Relaxed structures: P63/mmc NbSe2(0001) on Fd-3m Si(110)

10 cells of NbSe2(0001) on 5 of Si(110), with [14-50] along [1-11]; the film is strained by +4.9% and −4.4% in the plane and +0.3% along its normal. The learned potential PET-MAD placed the film on the substrate, for up to three pairs of terminations. DFT then relaxed up to 6 Å on each side of the interface, with the rest of the substrate held and the rest of the film rigid, and the same atoms of each slab alone.

The interface (10 H, 20 Nb, 40 Se and 120 Si atoms), relaxed in r2SCAN+rVV10:
190
Lattice="-7.6806 5.431 0 -3.8403 -10.862 0 0 0 48" pbc="T T F"
H -3.832 -8.639 7.013
H -9.589 -6.282 7.013
H -5.749 -6.282 7.013
H -7.672 -3.208 7.013
H -3.832 -3.208 7.013
H -9.589 -0.851 7.013
H -5.749 -0.851 7.013
H -1.909 -0.851 7.013
H -7.672 2.223 7.013
H -3.832 2.223 7.013
Si -3.832 -9.507 8.229
Si -9.593 -5.411 8.228
Si -5.753 -5.411 8.228
Si -1.913 -5.411 8.228
Si -7.672 -4.076 8.229
Si -3.832 -4.076 8.229
Si -5.753 0.02 8.228
Si -1.913 0.02 8.228
Si -7.672 1.355 8.229
Si -3.832 1.355 8.229
Si -7.675 -8.139 10.129
Si -3.834 -8.139 10.129
Si -9.594 -6.785 10.127
Si -5.754 -6.785 10.127
Si -7.675 -2.708 10.129
Si -3.834 -2.708 10.129
Si -9.594 -1.354 10.127
Si -5.754 -1.354 10.127
Si -1.913 -1.354 10.127
Si -7.675 2.723 10.129
Si -3.836 -9.503 12.041
Si -9.598 -5.427 12.043
Si -5.758 -5.427 12.043
Si -1.918 -5.427 12.043
Si -7.677 -4.072 12.041
Si -3.836 -4.072 12.041
Si -5.758 0.004 12.043
Si -1.918 0.004 12.043
Si -7.677 1.359 12.041
Si -3.836 1.359 12.041
Si -3.84 -8.147 13.956
Si -5.76 -6.789 13.956
Si -7.681 -2.716 13.956
Si -3.84 -2.716 13.956
Si -9.601 -1.358 13.956
Si -5.76 -1.358 13.956
Si -1.92 -1.358 13.956
Si -7.681 2.716 13.956
Si -3.84 2.716 13.956
Si -5.76 4.073 13.956
Si -3.84 -9.504 15.876
Si -9.601 -5.431 15.876
Si -5.76 -5.431 15.876
Si -1.92 -5.431 15.876
Si -7.681 -4.073 15.876
Si -3.84 -4.073 15.876
Si -5.76 0 15.876
Si -1.92 0 15.876
Si -7.681 1.358 15.876
Si -3.84 1.358 15.876
Si -3.84 -8.147 17.796
Si -5.76 -6.789 17.796
Si -7.681 -2.716 17.796
Si -3.84 -2.716 17.796
Si -9.601 -1.358 17.796
Si -5.76 -1.358 17.796
Si -1.92 -1.358 17.796
Si -7.681 2.716 17.796
Si -3.84 2.715 17.796
Si -5.76 4.073 17.796
Si -3.84 -9.504 19.716
Si -9.601 -5.431 19.716
Si -5.76 -5.431 19.716
Si -1.92 -5.431 19.716
Si -7.681 -4.073 19.716
Si -3.84 -4.073 19.716
Si -5.76 0 19.716
Si -1.92 0 19.716
Si -7.681 1.358 19.716
Si -3.84 1.358 19.716
Si -3.84 -8.147 21.637
Si -5.76 -6.789 21.637
Si -7.681 -2.716 21.637
Si -3.84 -2.716 21.637
Si -9.601 -1.358 21.637
Si -5.76 -1.358 21.637
Si -1.92 -1.358 21.637
Si -7.681 2.716 21.637
Si -3.84 2.715 21.637
Si -5.76 4.073 21.637
Si -3.84 -9.504 23.557
Si -9.601 -5.431 23.557
Si -5.76 -5.431 23.557
Si -1.92 -5.431 23.557
Si -7.681 -4.073 23.557
Si -3.84 -4.073 23.557
Si -5.76 0 23.557
Si -1.92 0 23.557
Si -7.681 1.358 23.557
Si -3.84 1.358 23.557
Si -5.772 -1.409 25.435
Si -7.679 2.769 25.418
Si -3.909 -8.16 25.535
Si -5.826 -6.799 25.481
Si -9.617 -6.743 25.499
Si -7.715 -2.71 25.46
Si -3.839 -2.706 25.465
Si -9.647 -1.395 25.452
Si -3.886 2.704 25.477
Si -1.924 -1.312 25.554
Si -1.893 -5.347 27.249
Si -7.619 1.338 27.224
Si -3.915 -4.183 27.286
Si -5.762 -0.061 27.324
Si -5.9 -5.426 27.397
Si -9.689 -5.339 27.416
Si -7.762 -4.023 27.404
Si -3.905 1.308 27.363
Si -3.913 -9.415 27.571
Si -1.963 -0.007 27.582
Si -6.078 -6.89 29.218
Si -3.931 -2.929 29.207
Si -7.76 -2.551 29.237
Si -1.901 -1.773 29.207
Si -5.707 -1.44 29.238
Si -7.622 2.475 29.199
Si -4.109 2.613 29.25
Si -5.957 4.081 29.207
Si -3.875 -7.715 29.302
Si -9.54 -1.044 29.251
Se -10.322 -5.44 31.247
Se -4.286 -4.161 31.274
Se -8.681 0.109 31.283
Se -6.842 -6.392 31.475
Se -7.777 -3.18 31.496
Se -5.18 -0.919 31.488
Se -2.455 1.198 31.473
Se -5.834 2.153 31.54
Se -3.591 -7.672 31.633
Se -1.621 -1.929 31.566
Nb -2.34 -3.909 33.025
Nb -4.923 -6.023 33.14
Nb -8.387 -5.067 33.078
Nb -5.734 -2.841 33.08
Nb -9.206 -1.728 33.117
Nb -7.182 3.696 33.09
Nb -4.292 -9.502 33.204
Nb -3.097 -0.584 33.173
Nb -6.617 0.412 33.165
Nb -3.818 2.647 33.163
Se -10.387 -5.362 34.749
Se -4.284 -4.193 34.748
Se -7.773 -3.17 34.72
Se -1.613 -2.065 34.695
Se -8.632 0.13 34.744
Se -3.563 -7.549 34.759
Se -6.935 -6.378 34.786
Se -5.137 -0.978 34.756
Se -2.42 1.218 34.849
Se -5.859 2.248 34.8
Se -5.509 -7.745 37.778
Se -8.966 -6.659 37.778
Se -2.821 -5.573 37.778
Se -6.277 -4.487 37.778
Se -9.734 -3.4 37.778
Se -3.589 -2.314 37.778
Se -7.045 -1.228 37.778
Se -0.901 -0.142 37.778
Se -4.357 0.944 37.778
Se -7.813 2.031 37.778
Nb -4.074 -9.158 39.421
Nb -7.53 -8.072 39.421
Nb -4.842 -5.9 39.421
Nb -8.298 -4.814 39.421
Nb -2.154 -3.727 39.421
Nb -5.61 -2.641 39.421
Nb -9.066 -1.555 39.421
Nb -2.922 -0.469 39.421
Nb -6.378 0.617 39.421
Nb -7.146 3.876 39.421
Se -5.507 -7.741 41.084
Se -8.963 -6.655 41.084
Se -2.819 -5.569 41.084
Se -6.275 -4.483 41.084
Se -9.731 -3.397 41.084
Se -3.587 -2.31 41.084
Se -7.043 -1.224 41.084
Se -0.899 -0.138 41.084
Se -4.355 0.948 41.084
Se -7.811 2.034 41.084

The strained slab of P63/mmc NbSe2(0001) alone (20 Nb and 40 Se atoms), relaxed in r2SCAN+rVV10:
60
Lattice="-7.6806 5.431 0 -3.8403 -10.862 0 0 0 23.04" pbc="T T F"
Se -3.714 -7.512 6.691
Se -7.17 -6.426 6.691
Se -10.626 -5.34 6.691
Se -4.482 -4.254 6.691
Se -7.938 -3.167 6.691
Se -1.793 -2.081 6.691
Se -5.25 -0.995 6.691
Se -8.706 0.091 6.691
Se -2.562 1.177 6.691
Se -6.018 2.264 6.691
Nb -4.383 -9.365 8.361
Nb -5.151 -6.107 8.361
Nb -8.608 -5.021 8.361
Nb -2.463 -3.934 8.361
Nb -5.919 -2.848 8.361
Nb -9.376 -1.762 8.361
Nb -3.231 -0.676 8.361
Nb -6.687 0.411 8.361
Nb -3.999 2.583 8.361
Nb -7.455 3.669 8.361
Se -3.716 -7.514 10.014
Se -7.172 -6.427 10.014
Se -10.628 -5.341 10.014
Se -4.484 -4.255 10.014
Se -7.94 -3.169 10.014
Se -1.796 -2.083 10.014
Se -5.252 -0.996 10.014
Se -8.708 0.09 10.014
Se -2.564 1.176 10.014
Se -6.02 2.262 10.014
Se -5.688 -7.799 12.987
Se -9.144 -6.712 12.987
Se -2.999 -5.626 12.987
Se -6.456 -4.54 12.987
Se -9.912 -3.454 12.987
Se -3.768 -2.368 12.987
Se -7.224 -1.281 12.987
Se -1.079 -0.195 12.987
Se -4.536 0.891 12.987
Se -7.992 1.977 12.987
Nb -4.252 -9.212 14.631
Nb -5.02 -5.953 14.631
Nb -8.477 -4.867 14.631
Nb -2.332 -3.781 14.631
Nb -5.788 -2.694 14.631
Nb -9.245 -1.608 14.631
Nb -3.1 -0.522 14.631
Nb -6.556 0.564 14.631
Nb -3.868 2.737 14.631
Nb -7.325 3.823 14.631
Se -5.686 -7.795 16.294
Se -9.142 -6.709 16.294
Se -2.997 -5.622 16.294
Se -6.454 -4.536 16.294
Se -9.91 -3.45 16.294
Se -3.765 -2.364 16.294
Se -7.222 -1.278 16.294
Se -1.077 -0.191 16.294
Se -4.533 0.895 16.294
Se -7.99 1.981 16.294
